Relaxed surfaces of BiNb7Mo4O32 (P1)

Miller indices refer to the conventional cell with roughly a = 7.7 Å, b = 8.0 Å, c = 10.3 Å, alpha = 89.6°, beta = 79.1°, gamma = 89.8°. A slab's termination, or an adsorbate's site, needn't be the most stable one. Unless it was free, the lattice is the bulk crystal's, which may come from another functional.

A (010) slab (2 Bi, 8 Mo, 14 Nb and 64 O atoms), relaxed in r2SCAN with the first 38 atoms held:
88
Lattice="7.7286 0 0 -1.8772 10.1627 0 0 0 30.6934" pbc="T T F"
Nb -1.851 10.112 13.11
Nb 2.005 10.134 13.126
O 0.094 1.849 13.227
O 5.96 3.707 13.217
O 2.009 7.959 13.348
O 0.077 9.624 13.325
O 3.938 9.622 13.342
O 3.946 1.86 13.372
O 3.933 5.547 13.427
Nb 0.074 7.411 13.443
O 5.871 7.95 13.422
O 0.106 5.518 13.493
Nb 3.926 7.447 13.602
Mo 0.366 3.653 13.73
Mo 4.289 3.701 13.69
O 2.098 3.669 13.779
O 0.002 0.056 15.287
O 0.123 7.495 15.322
O 2.006 10.116 15.291
O -0.052 3.524 15.392
O 4.39 3.685 15.406
O 3.899 7.476 15.382
Nb 7.717 0.014 17.071
Nb 2.027 10.161 17.071
O 2.089 3.771 17.164
O -0.135 5.42 17.181
O 5.807 8.008 17.246
O 3.868 1.867 17.297
O 4.027 5.543 17.328
O 2.076 7.982 17.339
O 0.073 9.637 17.281
O 3.936 9.661 17.294
O 0.106 1.855 17.425
Bi 0.068 7.449 17.381
Mo 0.416 3.717 17.636
Nb 3.955 7.416 17.551
Mo 4.205 3.687 17.702
O 5.924 3.587 17.768
O 3.963 0.094 7.309
O 7.676 0.095 7.298
O -0.126 5.286 8.943
Nb -0.002 0.045 8.994
Nb 3.918 0.063 9.005
O 2.162 7.976 9.113
O 5.749 7.987 9.082
O 4.008 5.592 9.229
O 0.084 9.67 9.234
O 0.011 1.999 9.281
O 3.964 2.024 9.263
O 2.101 3.786 9.265
O 3.947 9.65 9.36
Bi 0.075 7.417 9.494
Mo 0.415 3.731 9.743
Nb 3.96 7.468 9.657
O 5.883 3.734 9.942
Mo 4.158 3.759 9.866
O -1.847 10.034 11.328
O 1.994 10.131 11.339
O 0.499 3.896 11.449
O 3.972 7.415 11.401
O 3.693 3.772 11.51
O 0.039 7.275 11.493
O -1.857 10.054 19.229
O 2.011 10.15 19.233
O 0.503 3.745 19.343
O 3.976 7.479 19.326
O 3.793 3.652 19.36
O 0.076 7.384 19.38
Nb -1.852 10.049 20.977
Nb 2.016 10.072 20.984
O 5.957 3.564 21.26
O 0.09 1.688 21.425
O 0.087 5.471 21.405
O 3.96 5.48 21.407
O 2.024 7.97 21.365
O 5.88 7.967 21.404
O 0.09 9.629 21.371
O 3.952 9.647 21.379
O 3.932 1.684 21.503
Nb 0.088 7.382 21.614
O 2.102 3.58 21.673
Nb 3.945 7.382 21.654
Mo 0.346 3.62 21.773
Mo 4.262 3.636 21.753
O 0.114 7.423 23.325
O 0.055 3.617 23.412
O 4.362 3.649 23.413
O 3.931 7.469 23.36

A (101) slab (2 Bi, 8 Mo, 14 Nb and 64 O atoms), relaxed in r2SCAN with the first 34 atoms held:
88
Lattice="7.8971 0 0 0.0327 11.7268 0 0 0 28.5303" pbc="T T F"
O 4.312 1.067 11.699
O 0.315 1.013 11.772
O 0.259 9.716 12.085
O 4.333 9.745 12.18
O 2.362 2.728 12.468
Mo 0.697 2.531 12.851
Mo 4.583 2.488 12.929
O 6.299 2.447 13.019
O 0.29 7.308 13
O 4.231 7.328 13.022
O 0.298 4.278 13.468
O 4.271 4.256 13.55
O 6.236 9.145 14.118
Bi 0.398 9.207 14.088
Nb 4.358 9.247 14.123
O 2.415 9.326 14.133
O 4.11 1.651 14.374
O 0.765 1.76 14.391
Nb 0.08 5.879 14.433
O 2.246 5.927 14.433
Nb 4.032 5.925 14.438
O 6.197 5.934 14.443
O 0.206 11.067 14.925
O 4.415 10.872 15.094
O 4.262 7.807 15.527
O 0.356 7.743 15.562
O 6.288 0.947 15.948
O 2.348 0.41 16.3
Mo 0.635 0.539 16.251
Mo 4.626 0.631 16.25
O 0.307 5.36 16.336
O 4.252 5.403 16.368
O 0.431 2.308 16.912
O 4.13 2.332 16.916
O 5.455 1.475 6.58
O 2.395 1.445 6.729
Bi 0.308 1.601 7.183
Nb 4.037 1.687 7.596
O 0.517 3.521 8.088
O 4.097 3.523 8.19
O 0.396 0.504 8.93
O 4.192 0.445 8.968
O 6.304 4.733 9.187
Mo 4.647 4.578 9.634
Mo 0.657 4.476 9.66
O 0.289 9.355 9.705
O 4.231 9.354 9.748
O 2.365 4.412 9.895
O 0.395 6.273 9.912
O 4.208 6.301 9.954
Nb 0.519 11.231 10.542
Nb 4.463 11.165 10.633
O 6.272 11.15 10.609
O 2.324 11.125 10.713
Nb 0.134 7.979 10.95
O 0.067 3.537 10.993
O 6.207 7.784 11.027
Nb 4.088 8.008 11.042
O 4.732 3.635 11.072
O 2.265 7.876 11.102
O 6.307 7.248 17.411
Nb 0.538 7.162 17.544
O 2.358 7.228 17.463
Nb 4.488 7.199 17.511
O 0.22 11.416 17.699
O 6.207 3.912 17.808
Nb 0.107 4.004 17.783
Nb 4.05 4.063 17.819
O 4.672 11.5 17.752
O 2.258 4.042 17.924
O 0.376 8.813 18.536
O 4.339 8.867 18.49
O 0.322 5.766 18.777
O 4.345 5.814 18.786
O 2.39 10.583 19.297
Mo 0.694 10.283 19.6
Mo 4.606 10.272 19.646
O 0.284 3.173 19.68
O 4.276 3.193 19.695
O 6.347 10.394 19.667
O 0.323 0.457 20.35
O 4.273 0.461 20.36
Nb 0.326 2.074 21.068
Nb 4.281 2.081 21.074
O 0.7 9.601 21.131
O 4.247 9.581 21.132
O 2.264 2.215 21.622
O 6.213 2.206 21.64

A (100) slab (2 Bi, 8 Mo, 14 Nb and 64 O atoms), relaxed in r2SCAN with the first 40 atoms held:
88
Lattice="7.8971 0 0 0.0403 10.3345 0 0 0 29.3505" pbc="T T F"
O 2.214 2.089 11.633
Nb 3.999 2.091 11.639
O 6.165 2.101 11.636
Nb 0.047 2.053 11.664
O 0.265 0.208 11.968
O 4.238 0.244 12.044
O 2.37 8.714 12.211
Mo 0.704 8.812 12.63
O 4.319 6.95 12.701
Mo 4.59 8.83 12.716
O 0.323 6.956 12.792
O 6.306 8.857 12.812
O 6.267 5.04 13.018
Nb 4.488 5.08 13.04
Nb 0.539 5.1 13.062
O 2.323 5.089 13.09
O 4.219 2.944 13.447
O 0.274 2.89 13.451
O 0.773 9.223 14.302
O 4.118 9.129 14.36
O 0.234 4.856 14.99
O 4.308 4.94 15.043
Nb 0.05 2.73 15.417
O 6.164 2.698 15.438
Nb 3.987 2.816 15.442
O 2.21 2.906 15.41
O 0.398 0.94 15.867
O 4.097 0.96 15.855
O 6.296 9.612 16.015
O 0.181 7.726 16.277
O 4.39 7.687 16.533
Mo 0.642 9.499 16.51
Mo 4.634 9.568 16.45
O 2.356 9.432 16.631
Bi 0.373 5.767 16.845
Nb 4.333 5.82 16.845
O 2.39 5.887 16.802
O 6.211 5.739 16.908
O 0.265 3.616 17.247
O 4.206 3.645 17.251
O 6.261 1.453 7.43
O 2.385 1.557 7.415
O 0.345 3.471 7.509
O 4.435 3.529 7.807
Nb 4.145 1.536 7.904
Nb 0.157 1.594 7.872
O 0.506 9.924 7.871
O 4.319 9.875 7.858
O 0.59 6.7 8.161
O 4.23 6.587 8.447
O 6.389 8.263 8.401
Mo 4.72 8.338 8.811
Mo 0.752 8.385 8.85
Bi 0.385 4.786 9.125
O 2.465 8.465 9.063
Nb 4.338 4.767 9.18
O 2.445 4.74 9.278
O 6.228 5.026 9.312
O 4.165 1.71 9.691
O 0.2 1.866 9.654
O 0.18 8.401 10.497
O 4.765 8.525 10.524
O 4.298 4.199 11.128
O 0.331 4.179 11.238
O 4.646 9.826 18.144
O 0.189 9.731 18.154
O 4.282 5.79 18.833
O 0.365 5.755 18.923
O 2.205 3.525 19.18
O 6.168 3.53 19.194
Nb 4.034 3.379 19.315
Nb 0.088 3.386 19.387
O 4.174 1.588 19.743
O 0.223 1.584 19.779
O 2.29 10.037 20.018
O 4.217 8.215 20.439
Mo 0.59 10.1 20.435
O 6.251 10.112 20.393
O 0.255 8.196 20.504
Mo 4.503 10.11 20.465
Nb 4.397 6.3 20.615
Nb 0.461 6.308 20.691
O 4.161 4.37 20.948
O 0.211 4.359 21.017
O 6.172 6.345 21.083
O 2.247 6.355 21.113
O 0.576 0.088 22.073
O 4.143 0.097 22.072
